Relaxed point defects in InSbO4 (P2/c)

Each is one defect in a periodic cell, named by the atoms that it adds and removes. Nearby atoms may have rearranged, and its site needn't be the most stable one. Unless it was free, the lattice is the bulk crystal's, which may come from another functional.

One interstitial Sb atom (In16O64Sb17, charge +5), loosely relaxed in r2SCAN:
97
Lattice="9.6315 -5.7632 -0.1655 -9.6315 -5.7632 0.1655 0.359 -5.7632 -10.4527" pbc="T T T"
O 4.07 -12.015 -10.184
O -0.716 -12.046 -10.072
O -0.754 -6.234 -10.066
O -5.53 -12.036 -10.024
O 3.907 -9.254 -10.031
O -0.915 -9.248 -9.961
O -0.874 -15.002 -9.897
O -5.702 -9.227 -9.945
In 2.696 -13.394 -9.211
Sb 0.308 -10.502 -9.177
Sb 5.111 -10.494 -9.204
In 2.708 -7.607 -9.204
Sb 0.294 -16.298 -9.101
In -2.072 -13.383 -9.069
Sb -4.505 -10.502 -9.14
In -2.125 -7.623 -9.143
O 1.527 -9.251 -8.391
O 6.311 -9.233 -8.382
O 1.489 -15 -8.34
O 6.134 -12.043 -8.313
O -3.34 -9.238 -8.296
O 1.346 -12.022 -8.222
O 1.331 -6.281 -8.202
O -3.456 -11.992 -8.142
O 4.034 -10.927 -7.564
O -5.659 -10.887 -7.486
O -0.794 -10.87 -7.54
O -1.039 -7.942 -7.361
O 3.83 -7.922 -7.4
O -0.772 -5.152 -7.439
O -1.061 -13.65 -7.228
O -5.9 -7.945 -7.228
Sb 5.016 -6.567 -6.771
In 7.416 -9.633 -6.668
Sb 0.23 -12.334 -6.627
In 2.638 -9.627 -6.64
Sb 0.218 -6.724 -6.607
In -2.213 -9.597 -6.532
Sb -4.582 -6.735 -6.542
In -7.092 -9.605 -6.424
O 1.438 -8.029 -5.836
O 6.046 -11.031 -5.657
O 6.166 -7.875 -5.726
O 1.211 -13.709 -5.599
O 1.28 -10.914 -5.579
O -3.443 -8.002 -5.645
O -3.707 -10.89 -5.523
O 1.308 -5.315 -5.54
O -0.941 -11.956 -4.996
O -0.789 -6.509 -4.869
O 3.992 -6.532 -4.868
O -5.773 -6.389 -4.894
O -1.074 -9.283 -4.759
O 3.932 -9.304 -4.729
O -1.18 -3.853 -4.691
O -6.026 -9.399 -4.609
In 9.125 -7.887 -4.092
Sb 0.099 -10.549 -3.956
Sb 5.221 -7.924 -4.029
In 2.2 -7.643 -3.991
In -2.257 -7.71 -3.889
Sb -4.7 -5.143 -3.854
Sb 0.146 -5.04 -3.926
Sb -4.683 -10.496 -3.825
In -7.026 -7.665 -3.784
O 6.124 -9.458 -3.29
O 1.436 -9.404 -3.162
O 1.155 -3.526 -3.179
O 5.982 -6.379 -3.079
O 1.009 -12.208 -3.041
O -3.419 -9.346 -3.026
O -3.667 -6.456 -2.849
O 1.212 -6.291 -2.834
O 3.875 -7.906 -2.47
O -0.926 -10.887 -2.253
O -1.003 -5.244 -2.281
O 3.862 -5.145 -2.349
O -5.833 -5.292 -2.231
O -1.109 -7.985 -2.112
O -5.974 -8.014 -2.016
O -1.221 -2.112 -2.015
In 2.45 -9.677 -1.346
Sb 4.857 -6.556 -1.286
In -2.323 -3.842 -1.276
In 2.392 -3.83 -1.342
In -2.309 -9.578 -1.219
Sb -4.782 -6.739 -1.162
Sb 0.004 -6.691 -1.229
Sb 0.008 -0.839 -1.201
O 6.033 -7.929 -0.661
O 1.359 -7.917 -0.606
O 1.26 -2.135 -0.543
O -3.532 -7.954 -0.395
O 1.028 -5.149 -0.362
O 5.887 -5.113 -0.395
O 1.055 -10.908 -0.305
O -3.783 -5.142 -0.34

One interstitial Sb atom (In16O64Sb17, charge +3), loosely relaxed in r2SCAN:
97
Lattice="9.6315 -5.7632 -0.1655 -9.6315 -5.7632 0.1655 0.359 -5.7632 -10.4527" pbc="T T T"
O 4.074 -12.141 -10.241
O -0.682 -12.148 -10.068
O -0.663 -6.378 -10.1
O -5.491 -12.093 -9.961
O 3.937 -9.317 -9.972
O -0.943 -9.37 -9.921
O -5.735 -9.286 -9.892
O -0.991 -15.151 -9.815
Sb 5.124 -10.696 -9.366
Sb 0.365 -16.39 -9.202
In 2.651 -13.444 -9.21
Sb 0.29 -10.624 -9.172
In 2.711 -7.632 -9.223
In -2.096 -13.381 -9.064
Sb -4.476 -10.505 -9.127
In -2.074 -7.667 -9.116
O 1.504 -9.284 -8.452
O 1.452 -15.061 -8.331
O 6.067 -12.111 -8.273
O 6.253 -9.374 -8.184
O -3.312 -9.251 -8.23
O 1.407 -6.321 -8.162
O -3.467 -11.984 -8.068
O 1.373 -12.035 -8.109
O -0.803 -5.357 -7.622
O -5.646 -10.791 -7.466
O 4.007 -10.743 -7.476
O -0.735 -10.937 -7.441
O -1.041 -13.707 -7.283
O -0.917 -8.017 -7.35
O 3.939 -7.836 -7.337
O -5.921 -7.913 -7.233
In 2.122 -9.745 -6.587
In 7.977 -9.75 -6.611
Sb 5.049 -9.271 -6.598
Sb 0.208 -12.474 -6.487
In -2.112 -9.589 -6.489
Sb 0.243 -6.715 -6.546
Sb -4.592 -12.051 -6.434
In -7.066 -9.585 -6.376
Sb -4.587 -6.828 -6.434
O 6.145 -7.828 -5.857
O 1.371 -13.773 -5.683
O 6.083 -10.748 -5.725
O 1.496 -7.942 -5.747
O -3.259 -7.918 -5.633
O 1.175 -5.163 -5.6
O 1.249 -11.109 -5.419
O -3.536 -10.792 -5.403
O 3.837 -9.376 -5.016
O 3.912 -6.215 -4.967
O -0.953 -12.081 -4.871
O -0.921 -6.273 -4.923
O -5.613 -6.347 -4.763
O -0.999 -9.297 -4.7
O -5.865 -9.248 -4.638
O -1.053 -3.521 -4.578
In 2.553 -7.619 -3.966
In 7.374 -7.631 -3.979
Sb 0.163 -4.861 -3.861
Sb 4.961 -10.698 -3.835
Sb 0.09 -10.625 -3.832
In -7.101 -7.667 -3.751
In -2.198 -7.682 -3.823
Sb -4.702 -10.504 -3.742
O 1.448 -9.387 -3.218
O 6.149 -9.32 -3.229
O 5.941 -6.333 -3.075
O 1.399 -3.609 -3.115
O -3.442 -9.288 -2.976
O 1.137 -6.385 -2.966
O 1.118 -12.14 -2.937
O -3.621 -6.38 -2.792
O 3.678 -8.05 -2.269
O 3.829 -5.228 -2.311
O -0.994 -10.994 -2.213
O -0.974 -5.242 -2.247
O -5.823 -5.27 -2.122
O -1.174 -2.251 -2.065
O -5.967 -8.023 -1.983
O -1.144 -8.019 -2.049
In 2.429 -9.64 -1.368
Sb 4.864 -6.777 -1.436
Sb 0.048 -6.72 -1.29
In -2.352 -3.896 -1.268
In 2.447 -3.898 -1.312
Sb 0.048 -0.99 -1.291
In -2.333 -9.64 -1.212
Sb -4.768 -6.779 -1.142
O 6.063 -8.022 -0.598
O 1.239 -8.02 -0.532
O 5.919 -5.27 -0.459
O 1.27 -2.252 -0.52
O 1.092 -10.996 -0.368
O -3.582 -8.051 -0.309
O -3.734 -5.229 -0.27
O 1.07 -5.244 -0.332

One interstitial Sb atom (In16O64Sb17, charge +1), loosely relaxed in r2SCAN:
97
Lattice="9.6315 -5.7632 -0.1655 -9.6315 -5.7632 0.1655 0.359 -5.7632 -10.4527" pbc="T T T"
O 4.09 -12.073 -10.186
O -0.735 -12.016 -10.137
O -0.739 -6.268 -10.118
O -5.541 -12.076 -9.951
O 3.92 -9.292 -10.007
O -0.895 -15.027 -9.907
O -0.881 -9.254 -9.862
O -5.735 -9.284 -9.841
Sb 0.324 -16.313 -9.153
In 2.723 -13.387 -9.19
Sb 5.126 -10.573 -9.246
In 2.723 -7.66 -9.191
In -2.094 -13.338 -9.138
Sb 0.32 -10.573 -9.136
Sb -4.51 -10.549 -9.064
In -2.093 -7.576 -9.079
O 6.328 -9.255 -8.52
O 1.55 -15.048 -8.376
O 1.528 -9.294 -8.374
O -3.291 -9.264 -8.308
O 1.354 -6.314 -8.267
O 1.356 -12.074 -8.195
O 6.181 -12.016 -8.244
O -3.448 -12.033 -8.1
O 4.045 -10.931 -7.577
O -0.767 -10.972 -7.495
O -0.74 -5.168 -7.467
O -0.967 -13.709 -7.36
O -5.577 -10.936 -7.409
O 3.856 -7.966 -7.424
O -0.996 -7.95 -7.317
O -5.78 -7.921 -7.259
In 7.448 -9.536 -6.817
In -2.192 -9.67 -6.58
In 2.619 -9.634 -6.633
Sb 0.317 -6.729 -6.636
Sb 5.056 -6.691 -6.63
Sb 0.268 -12.471 -6.545
In -6.894 -9.557 -6.472
Sb -4.579 -6.663 -6.467
O 1.497 -7.991 -5.808
O 6.304 -7.965 -5.823
O 1.401 -13.808 -5.711
O -3.356 -7.939 -5.685
O 1.48 -5.216 -5.715
O 1.279 -10.987 -5.578
O 5.992 -10.845 -5.638
O -3.561 -10.956 -5.474
O 3.811 -12.048 -5.045
O 3.941 -6.36 -4.97
O -0.836 -12.161 -4.887
O 3.698 -9.219 -4.853
O -0.515 -6.413 -4.887
O -1.046 -9.433 -4.802
O -1.162 -3.847 -4.661
O -5.884 -9.32 -4.603
Sb 0.559 -4.831 -4.05
In 2.514 -7.659 -3.978
In 7.359 -7.584 -4.048
Sb 0.17 -10.652 -3.928
Sb 4.527 -10.596 -3.879
In -2.271 -8.061 -3.881
Sb -2.271 -5.405 -3.883
Sb -4.713 -10.652 -3.836
In -7.059 -7.66 -3.786
O 1.341 -9.321 -3.162
O -3.386 -3.851 -3.104
O 1.389 -3.455 -3.073
O 1.145 -12.125 -2.96
O -3.497 -9.434 -2.96
O 5.923 -6.399 -3.042
O -4.032 -6.411 -2.879
O 1.274 -6.286 -2.883
O 3.808 -5.223 -2.351
O -0.983 -10.957 -2.291
O -0.906 -5.081 -2.289
O 3.684 -8.042 -2.217
O -1.187 -7.941 -2.077
O -1.217 -2.201 -2.107
O -6.039 -7.99 -1.957
O -6.025 -5.213 -2.048
Sb 4.819 -6.707 -1.384
In 2.348 -9.554 -1.292
Sb 0.034 -6.663 -1.296
In 2.468 -3.871 -1.295
Sb 0.03 -0.927 -1.3
In -2.352 -9.672 -1.183
Sb -4.862 -6.728 -1.127
In -2.36 -3.774 -1.112
O 6.054 -7.947 -0.572
O 1.235 -7.921 -0.503
O 1.23 -2.202 -0.507
O 1.031 -10.935 -0.356
O -3.548 -7.949 -0.449
O 1.042 -5.168 -0.351
O 5.854 -5.209 -0.433
O -3.804 -5.168 -0.296

One interstitial Sb atom (In16O64Sb17, charge +4, atomic moments summing to 0.8 μB), loosely relaxed in r2SCAN:
97
Lattice="9.6315 -5.7632 -0.1655 -9.6315 -5.7632 0.1655 0.359 -5.7632 -10.4527" pbc="T T T"
O 4.075 -12.14 -10.233
O -0.68 -12.146 -10.068
O -0.662 -6.378 -10.1
O -5.492 -12.093 -9.964
O 3.944 -9.321 -9.964
O -0.941 -9.372 -9.92
O -5.737 -9.288 -9.891
O -0.994 -15.152 -9.811
Sb 5.12 -10.699 -9.357
Sb 0.364 -16.391 -9.202
In 2.646 -13.446 -9.21
Sb 0.294 -10.624 -9.172
In 2.71 -7.629 -9.223
In -2.094 -13.377 -9.07
Sb -4.478 -10.506 -9.128
In -2.069 -7.671 -9.116
O 1.51 -9.285 -8.452
O 1.452 -15.063 -8.329
O 6.058 -12.11 -8.265
O 6.244 -9.383 -8.184
O -3.314 -9.252 -8.23
O 1.406 -6.321 -8.16
O -3.471 -11.987 -8.068
O 1.374 -12.035 -8.108
O -0.805 -5.359 -7.623
O -5.647 -10.796 -7.465
O 4.005 -10.742 -7.471
O -0.73 -10.935 -7.441
O -1.046 -13.703 -7.283
O -0.915 -8.016 -7.347
O 3.939 -7.844 -7.328
O -5.918 -7.901 -7.228
In 2.109 -9.742 -6.584
In 7.987 -9.748 -6.614
Sb 5.047 -9.275 -6.598
Sb 0.208 -12.474 -6.488
In -2.112 -9.59 -6.491
Sb 0.244 -6.713 -6.545
Sb -4.591 -12.054 -6.434
In -7.066 -9.587 -6.375
Sb -4.588 -6.821 -6.435
O 6.146 -7.838 -5.866
O 1.37 -13.774 -5.685
O 6.085 -10.746 -5.729
O 1.5 -7.937 -5.746
O -3.261 -7.904 -5.639
O 1.173 -5.163 -5.598
O 1.253 -11.114 -5.416
O -3.534 -10.796 -5.404
O 3.845 -9.384 -5.016
O 3.919 -6.219 -4.966
O -0.953 -12.082 -4.873
O -0.921 -6.272 -4.925
O -5.604 -6.347 -4.77
O -0.999 -9.299 -4.703
O -5.863 -9.249 -4.637
O -1.057 -3.521 -4.579
In 2.551 -7.614 -3.961
In 7.375 -7.628 -3.978
Sb 0.16 -4.861 -3.861
Sb 4.966 -10.701 -3.843
Sb 0.091 -10.626 -3.832
In -7.107 -7.671 -3.75
In -2.193 -7.684 -3.824
Sb -4.699 -10.505 -3.741
O 1.45 -9.389 -3.223
O 6.143 -9.324 -3.236
O 5.943 -6.332 -3.07
O 1.398 -3.611 -3.115
O -3.44 -9.289 -2.978
O 1.134 -6.383 -2.966
O 1.117 -12.141 -2.936
O -3.622 -6.38 -2.799
O 3.678 -8.044 -2.265
O 3.835 -5.225 -2.307
O -0.993 -10.994 -2.214
O -0.975 -5.242 -2.249
O -5.822 -5.268 -2.14
O -1.176 -2.251 -2.065
O -5.967 -8.018 -1.983
O -1.144 -8.018 -2.048
In 2.428 -9.64 -1.37
Sb 4.864 -6.774 -1.432
Sb 0.047 -6.719 -1.29
In -2.352 -3.895 -1.27
In 2.447 -3.897 -1.311
Sb 0.048 -0.991 -1.291
In -2.333 -9.639 -1.211
Sb -4.769 -6.775 -1.146
O 6.063 -8.017 -0.597
O 1.238 -8.019 -0.534
O 1.271 -2.252 -0.519
O 1.09 -10.996 -0.368
O 5.917 -5.266 -0.442
O -3.582 -8.045 -0.312
O -3.74 -5.226 -0.275
O 1.071 -5.243 -0.332

One interstitial Sb atom (In16O64Sb17, charge +2, atomic moments summing to 0.9 μB), loosely relaxed in r2SCAN:
97
Lattice="9.6315 -5.7632 -0.1655 -9.6315 -5.7632 0.1655 0.359 -5.7632 -10.4527" pbc="T T T"
O 4.09 -12.072 -10.183
O -0.733 -12.018 -10.137
O -0.738 -6.271 -10.119
O -5.541 -12.076 -9.954
O 3.919 -9.293 -10.007
O -0.894 -15.029 -9.907
O -0.882 -9.257 -9.864
O -5.736 -9.288 -9.84
Sb 0.325 -16.314 -9.155
In 2.723 -13.39 -9.191
Sb 5.125 -10.572 -9.243
In 2.723 -7.66 -9.192
In -2.093 -13.34 -9.138
Sb -4.511 -10.551 -9.062
Sb 0.321 -10.573 -9.139
In -2.093 -7.578 -9.078
O 6.329 -9.258 -8.517
O 1.551 -15.053 -8.377
O 1.528 -9.294 -8.376
O -3.292 -9.267 -8.308
O 1.354 -6.314 -8.264
O 1.356 -12.073 -8.198
O 6.179 -12.017 -8.244
O -3.449 -12.036 -8.098
O 4.05 -10.926 -7.569
O -0.765 -10.97 -7.498
O -0.738 -5.166 -7.467
O -0.966 -13.707 -7.357
O -5.575 -10.937 -7.407
O 3.857 -7.963 -7.419
O -5.784 -7.918 -7.255
O -0.997 -7.946 -7.312
In 7.453 -9.534 -6.816
In -2.192 -9.673 -6.583
In 2.617 -9.63 -6.631
Sb 0.318 -6.726 -6.636
Sb 5.058 -6.691 -6.628
Sb 0.269 -12.467 -6.549
In -6.892 -9.557 -6.471
Sb -4.58 -6.663 -6.47
O 1.496 -7.986 -5.801
O 6.306 -7.966 -5.819
O 1.403 -13.802 -5.716
O -3.36 -7.938 -5.685
O 1.476 -5.206 -5.703
O 1.282 -10.989 -5.578
O 6.005 -10.859 -5.63
O -3.561 -10.96 -5.47
O 3.822 -12.047 -5.039
O 3.943 -6.364 -4.97
O -0.833 -12.159 -4.891
O -0.527 -6.389 -4.888
O -1.042 -9.436 -4.806
O 3.708 -9.224 -4.847
O -1.153 -3.852 -4.652
O -5.886 -9.325 -4.6
In 2.518 -7.66 -3.974
In 7.36 -7.571 -4.047
Sb 0.551 -4.832 -4.049
Sb 0.172 -10.654 -3.929
Sb 4.535 -10.596 -3.882
In -2.273 -8.083 -3.881
Sb -2.272 -5.416 -3.882
Sb -4.716 -10.655 -3.835
In -7.062 -7.661 -3.79
O 1.343 -9.325 -3.165
O -3.393 -3.854 -3.113
O 1.378 -3.461 -3.081
O 1.144 -12.127 -2.959
O -3.502 -9.439 -2.957
O 5.92 -6.398 -3.038
O -4.018 -6.388 -2.877
O 1.263 -6.284 -2.891
O 3.805 -5.225 -2.352
O -0.983 -10.96 -2.294
O -0.919 -5.095 -2.298
O 3.682 -8.038 -2.212
O -1.184 -7.939 -2.078
O -6.02 -5.204 -2.061
O -1.219 -2.203 -2.109
O -6.039 -7.985 -1.963
Sb 4.818 -6.704 -1.379
In 2.347 -9.557 -1.292
Sb 0.035 -6.664 -1.293
In 2.469 -3.867 -1.298
Sb 0.028 -0.927 -1.301
In -2.352 -9.674 -1.18
Sb -4.864 -6.726 -1.126
In -2.365 -3.772 -1.113
O 6.053 -7.945 -0.573
O -3.547 -7.945 -0.453
O 1.239 -7.918 -0.508
O 1.23 -2.2 -0.511
O 1.03 -10.937 -0.358
O 1.037 -5.163 -0.359
O 5.851 -5.207 -0.431
O -3.807 -5.166 -0.296

One interstitial In atom (In17O64Sb16, charge +3), loosely relaxed in r2SCAN:
97
Lattice="9.6315 -5.7632 -0.1655 -9.6315 -5.7632 0.1655 0.359 -5.7632 -10.4527" pbc="T T T"
O 4.059 -12.024 -10.169
O -0.716 -12.052 -10.08
O -0.754 -6.234 -10.072
O -5.543 -12.047 -10.019
O -0.914 -9.258 -9.967
O 3.882 -9.264 -10.021
O -0.892 -15.013 -9.921
O -5.718 -9.248 -9.9
In 2.703 -13.399 -9.196
Sb 0.31 -10.511 -9.18
Sb 5.097 -10.511 -9.213
In 2.704 -7.613 -9.196
Sb 0.288 -16.29 -9.106
In -2.088 -13.384 -9.079
Sb -4.511 -10.526 -9.122
In -2.136 -7.622 -9.148
O 1.525 -9.265 -8.372
O 6.322 -9.259 -8.426
O 1.495 -15.012 -8.328
O 6.124 -12.053 -8.313
O -3.333 -9.25 -8.306
O -3.469 -11.997 -8.153
O 1.35 -12.023 -8.223
O 1.32 -6.284 -8.207
O 4.022 -10.926 -7.572
O -5.643 -10.89 -7.463
O -0.801 -10.879 -7.546
O -0.787 -5.157 -7.45
O -1.028 -7.953 -7.375
O 3.813 -7.901 -7.407
O -0.99 -13.677 -7.287
O -5.9 -7.935 -7.213
In 7.395 -9.608 -6.672
Sb 5.036 -6.583 -6.73
Sb 0.233 -12.335 -6.628
In 2.67 -9.598 -6.602
Sb 0.218 -6.73 -6.601
In -2.224 -9.599 -6.533
Sb -4.586 -6.711 -6.528
In -7.068 -9.615 -6.411
O 6.267 -7.865 -5.913
O 1.436 -8.007 -5.795
O 6.035 -11.018 -5.664
O -3.431 -7.985 -5.671
O 1.234 -13.697 -5.598
O 1.268 -10.902 -5.594
O 1.287 -5.298 -5.559
O -3.665 -10.871 -5.515
O -0.927 -11.972 -4.988
O -0.83 -6.501 -4.892
O -5.771 -6.376 -4.893
O 4.025 -6.444 -4.898
O -1.098 -9.291 -4.752
O 3.887 -9.318 -4.751
O -1.147 -3.854 -4.712
O -6.001 -9.373 -4.612
In 9.178 -7.907 -4.091
Sb 0.112 -10.531 -3.962
In 5.499 -7.903 -4.017
In 2.407 -7.663 -3.995
In -2.292 -7.705 -3.888
Sb 0.147 -5.073 -3.93
Sb -4.695 -10.532 -3.814
In -6.991 -7.662 -3.783
Sb -4.728 -5.078 -3.846
O 1.419 -9.373 -3.164
O 1.163 -3.553 -3.188
O -3.438 -3.851 -3.065
O 1.021 -12.207 -3.044
O -3.485 -9.291 -3.023
O 5.976 -6.207 -2.952
O -3.75 -6.5 -2.88
O 1.189 -6.374 -2.883
O -0.917 -10.871 -2.26
O 3.813 -7.934 -2.343
O -0.986 -5.254 -2.277
O 3.78 -5.137 -2.347
O -5.87 -5.298 -2.217
O -1.152 -7.984 -2.104
O -6.019 -8.006 -1.983
O -1.217 -2.1 -2.027
In 2.486 -9.611 -1.364
Sb 4.816 -6.57 -1.314
In -2.344 -3.843 -1.271
In 2.378 -3.833 -1.339
In -2.36 -9.598 -1.242
Sb -4.801 -6.729 -1.173
Sb 0.002 -6.71 -1.247
Sb 0.012 -0.819 -1.209
O 6.038 -7.913 -0.654
O 1.316 -7.935 -0.561
O 1.236 -2.136 -0.533
O -3.555 -7.952 -0.399
O 1.026 -5.162 -0.369
O 5.848 -5.115 -0.395
O 1.06 -10.888 -0.313
O -3.796 -5.154 -0.327

One interstitial In atom (In17O64Sb16, charge +1), loosely relaxed in r2SCAN:
97
Lattice="9.6315 -5.7632 -0.1655 -9.6315 -5.7632 0.1655 0.359 -5.7632 -10.4527" pbc="T T T"
O 4.073 -12.057 -10.201
O -0.722 -12.022 -10.132
O -0.741 -6.27 -10.131
O -5.504 -12.081 -10.02
O 3.921 -9.262 -10.003
O -0.89 -15.035 -9.914
O -5.736 -9.294 -9.864
O -0.891 -9.247 -9.877
In 2.715 -13.397 -9.2
Sb 0.32 -10.561 -9.153
Sb 5.114 -10.561 -9.247
In 2.714 -7.605 -9.2
Sb 0.316 -16.327 -9.147
In -2.09 -13.343 -9.142
Sb -4.514 -10.564 -9.087
In -2.11 -7.579 -9.092
O 6.325 -9.249 -8.524
O 1.534 -15.055 -8.369
O 1.511 -9.262 -8.397
O 6.155 -12.023 -8.269
O -3.308 -9.274 -8.321
O 1.361 -12.058 -8.201
O 1.308 -6.315 -8.216
O -3.456 -12.035 -8.104
O 4.024 -10.92 -7.59
O -0.763 -10.952 -7.504
O -0.793 -5.165 -7.468
O -0.967 -13.691 -7.371
O -5.604 -10.943 -7.436
O 3.824 -7.944 -7.429
O -1.039 -7.951 -7.32
O -5.798 -7.933 -7.26
In 7.439 -9.511 -6.806
In 2.583 -9.606 -6.655
Sb 0.267 -12.455 -6.557
In -2.21 -9.67 -6.586
Sb 0.218 -6.711 -6.582
Sb 5.035 -6.68 -6.639
In -6.939 -9.588 -6.461
Sb -4.596 -6.659 -6.482
O 1.41 -7.97 -5.77
O 6.274 -7.949 -5.831
O 1.415 -13.782 -5.727
O 5.991 -10.849 -5.672
O -3.354 -7.917 -5.69
O 1.285 -10.979 -5.585
O 1.349 -5.221 -5.65
O -3.58 -10.95 -5.485
O 3.838 -12.045 -5.04
O 3.913 -6.335 -4.989
O -0.834 -12.142 -4.898
O 3.657 -9.191 -4.888
O -1.052 -9.429 -4.811
O -0.775 -6.41 -4.796
O -1.073 -3.673 -4.706
O -5.898 -9.324 -4.623
In 7.352 -7.565 -4.058
Sb 4.6 -10.534 -3.981
In 2.493 -7.634 -3.982
Sb 0.474 -4.769 -3.966
Sb 0.17 -10.642 -3.941
In -2.278 -8.034 -3.894
In -2.279 -5.227 -3.888
Sb -4.724 -10.643 -3.841
In -7.051 -7.635 -3.804
O 6.148 -9.435 -3.242
O 1.342 -9.323 -3.159
O 5.908 -6.381 -3.051
O 1.417 -3.428 -3.06
O 1.161 -12.101 -2.96
O -3.5 -9.431 -2.975
O -3.785 -6.409 -2.988
O 1.235 -6.282 -2.909
O 3.791 -5.213 -2.363
O -0.974 -10.946 -2.297
O -0.912 -5.08 -2.277
O 3.658 -8.016 -2.222
O -1.207 -7.908 -2.095
O -5.908 -5.219 -2.131
O -1.204 -2.181 -2.116
O -5.966 -7.971 -2.015
Sb 4.808 -6.69 -1.391
In 2.385 -9.585 -1.322
Sb 0.039 -6.657 -1.299
In 2.494 -3.84 -1.295
Sb 0.038 -0.914 -1.308
In -2.345 -9.667 -1.198
Sb -4.775 -6.711 -1.204
In -2.365 -3.745 -1.14
O 6.037 -7.93 -0.574
O -3.519 -7.951 -0.463
O 1.24 -7.934 -0.522
O 1.25 -2.18 -0.521
O 1.051 -5.156 -0.358
O 5.838 -5.188 -0.444
O 1.047 -10.942 -0.347
O -3.766 -5.166 -0.314

One interstitial In atom (In17O64Sb16, charge +2, atomic moments summing to 0.9 μB), loosely relaxed in r2SCAN:
97
Lattice="9.6315 -5.7632 -0.1655 -9.6315 -5.7632 0.1655 0.359 -5.7632 -10.4527" pbc="T T T"
O 4.074 -12.057 -10.197
O -0.724 -12.019 -10.139
O -0.74 -6.272 -10.13
O -5.504 -12.079 -10.024
O 3.921 -9.262 -10.003
O -0.889 -15.037 -9.914
O -5.735 -9.296 -9.865
O -0.892 -9.249 -9.878
In 2.715 -13.399 -9.201
Sb 0.321 -10.561 -9.154
Sb 5.112 -10.561 -9.245
In 2.715 -7.606 -9.2
Sb 0.317 -16.328 -9.148
In -2.09 -13.342 -9.144
Sb -4.516 -10.566 -9.086
In -2.111 -7.58 -9.09
O 6.326 -9.25 -8.523
O 1.535 -15.058 -8.369
O 1.512 -9.264 -8.396
O 6.157 -12.02 -8.262
O -3.309 -9.277 -8.321
O 1.36 -12.058 -8.204
O 1.307 -6.315 -8.212
O -3.459 -12.036 -8.105
O 4.027 -10.918 -7.584
O -0.762 -10.953 -7.508
O -0.789 -5.165 -7.463
O -0.965 -13.69 -7.372
O -5.604 -10.944 -7.435
O 3.825 -7.943 -7.426
O -5.796 -7.93 -7.257
O -1.039 -7.946 -7.315
In 7.443 -9.507 -6.809
In 2.583 -9.603 -6.653
Sb 0.269 -12.453 -6.561
In -2.209 -9.673 -6.588
Sb 0.219 -6.708 -6.581
Sb 5.037 -6.679 -6.639
In -6.938 -9.587 -6.461
Sb -4.596 -6.657 -6.483
O 1.409 -7.964 -5.766
O 6.28 -7.948 -5.829
O 1.416 -13.78 -5.73
O 5.988 -10.845 -5.663
O -3.352 -7.907 -5.685
O 1.285 -10.979 -5.585
O 1.343 -5.219 -5.641
O -3.581 -10.95 -5.484
O 3.842 -12.045 -5.037
O 3.915 -6.338 -4.989
O -0.83 -12.142 -4.899
O 3.665 -9.2 -4.882
O -1.051 -9.43 -4.812
O -0.773 -6.404 -4.788
O -1.065 -3.683 -4.701
O -5.9 -9.326 -4.622
In 7.352 -7.554 -4.058
Sb 4.606 -10.543 -3.985
In 2.497 -7.637 -3.98
Sb 0.47 -4.777 -3.964
Sb 0.171 -10.643 -3.942
In -2.278 -8.045 -3.893
In -2.279 -5.229 -3.889
Sb -4.726 -10.644 -3.84
In -7.056 -7.638 -3.806
O 6.138 -9.446 -3.247
O 1.344 -9.326 -3.161
O 1.41 -3.436 -3.065
O 1.159 -12.103 -2.959
O -3.502 -9.432 -2.972
O -3.786 -6.405 -2.996
O 5.905 -6.38 -3.048
O 1.231 -6.281 -2.912
O 3.79 -5.213 -2.362
O -0.975 -10.948 -2.299
O -0.912 -5.078 -2.285
O 3.657 -8.014 -2.219
O -1.209 -7.901 -2.099
O -5.901 -5.218 -2.142
O -1.208 -2.182 -2.118
O -5.966 -7.965 -2.019
Sb 4.806 -6.689 -1.388
In 2.384 -9.586 -1.322
Sb 0.039 -6.655 -1.299
In 2.494 -3.838 -1.295
Sb 0.037 -0.914 -1.309
In -2.346 -9.671 -1.196
Sb -4.777 -6.709 -1.204
In -2.368 -3.742 -1.138
O 6.036 -7.928 -0.575
O -3.519 -7.946 -0.468
O 1.238 -7.931 -0.526
O 1.248 -2.179 -0.523
O 1.047 -5.154 -0.364
O 5.836 -5.188 -0.44
O 1.046 -10.943 -0.347
O -3.77 -5.165 -0.319
